Relaxed crystal structures

CaHfNi4Si4 (P4/mmm), relaxed in r2SCAN:
{"group": "P4/mmm", "cell": {"a": 3.844, "c": 9.599}, "sites": [["Ca", "1a", 0, 0, 0], ["Hf", "1d", 0.5, 0.5, 0.5], ["Ni", "4i", 0, 0.5, 0.2585], ["Si", "2g", 0, 0, 0.3797], ["Si", "2h", 0.5, 0.5, 0.1321]]}

CoNiBe2 (P4/mmm), relaxed in r2SCAN:
{"group": "P4/mmm", "cell": {"a": 2.584, "c": 5.129}, "sites": [["Co", "1a", 0, 0, 0], ["Ni", "1b", 0, 0, 0.5], ["Be", "2h", 0.5, 0.5, 0.2399]]}

FeNiBe2 (P4/mmm), relaxed in r2SCAN:
{"group": "P4/mmm", "cell": {"a": 2.531, "c": 5.677}, "sites": [["Fe", "1a", 0, 0, 0], ["Ni", "1b", 0, 0, 0.5], ["Be", "2h", 0.5, 0.5, 0.2679]]}

Co3Ni2Be5 (P4/mmm), relaxed in r2SCAN:
{"group": "P4/mmm", "cell": {"a": 2.579, "c": 12.859}, "sites": [["Co", "1a", 0, 0, 0], ["Ni", "2g", 0, 0, 0.2], ["Co", "2g", 0, 0, 0.4008], ["Be", "2h", 0.5, 0.5, 0.0961], ["Be", "2h", 0.5, 0.5, 0.3037], ["Be", "1d", 0.5, 0.5, 0.5]]}

Co3Ni2Be5 (P4/mmm), no spin, relaxed in r2SCAN:
{"group": "P4/mmm", "cell": {"a": 2.581, "c": 12.825}, "sites": [["Co", "1a", 0, 0, 0], ["Ni", "2g", 0, 0, 0.2004], ["Co", "2g", 0, 0, 0.4009], ["Be", "2h", 0.5, 0.5, 0.0962], ["Be", "2h", 0.5, 0.5, 0.3046], ["Be", "1d", 0.5, 0.5, 0.5]]}

CoNiBe2 (P4/mmm), relaxed in r2SCAN:
{"group": "P4/mmm", "cell": {"a": 3.627, "c": 2.597}, "sites": [["Co", "1a", 0, 0, 0], ["Ni", "1c", 0.5, 0.5, 0], ["Be", "2e", 0, 0.5, 0.5]]}

CoNi2Be5 (P4/mmm), relaxed in r2SCAN:
{"group": "P4/mmm", "cell": {"a": 2.582, "c": 10.121}, "sites": [["Co", "1a", 0, 0, 0], ["Be", "2h", 0.5, 0.5, 0.119], ["Be", "2g", 0, 0, 0.2417], ["Ni", "2h", 0.5, 0.5, 0.3703], ["Be", "1b", 0, 0, 0.5]]}

CoNiBe3 (P4/mmm), relaxed in r2SCAN:
{"group": "P4/mmm", "cell": {"a": 2.582, "c": 12.648}, "sites": [["Co", "1a", 0, 0, 0], ["Be", "2h", 0.5, 0.5, 0.0956], ["Be", "2g", 0, 0, 0.1935], ["Ni", "2h", 0.5, 0.5, 0.2952], ["Be", "2g", 0, 0, 0.4031], ["Co", "1d", 0.5, 0.5, 0.5]]}

FeCoNi2Be6 (P4/mmm), relaxed in r2SCAN:
{"group": "P4/mmm", "cell": {"a": 2.576, "c": 13.018}, "sites": [["Fe", "1a", 0, 0, 0], ["Be", "2h", 0.5, 0.5, 0.1134], ["Be", "2g", 0, 0, 0.2051], ["Ni", "2h", 0.5, 0.5, 0.3014], ["Be", "2g", 0, 0, 0.4059], ["Co", "1d", 0.5, 0.5, 0.5]]}

Co3Ni2Be4B (P4/mmm), relaxed in r2SCAN:
{"group": "P4/mmm", "cell": {"a": 2.547, "c": 12.774}, "sites": [["Co", "1a", 0, 0, 0], ["Ni", "2g", 0, 0, 0.2028], ["Co", "2g", 0, 0, 0.4086], ["Be", "2h", 0.5, 0.5, 0.0967], ["Be", "2h", 0.5, 0.5, 0.3059], ["B", "1d", 0.5, 0.5, 0.5]]}

Co5Ni4Be11 (P4/mmm), relaxed in r2SCAN:
{"group": "P4/mmm", "cell": {"a": 3.631, "c": 12.845}, "sites": [["Be", "1a", 0, 0, 0], ["Co", "1c", 0.5, 0.5, 0], ["Co", "2g", 0, 0, 0.1961], ["Ni", "2h", 0.5, 0.5, 0.198], ["Ni", "2g", 0, 0, 0.399], ["Co", "2h", 0.5, 0.5, 0.3992], ["Be", "4i", 0, 0.5, 0.1006], ["Be", "4i", 0, 0.5, 0.2991], ["Be", "2e", 0, 0.5, 0.5]]}
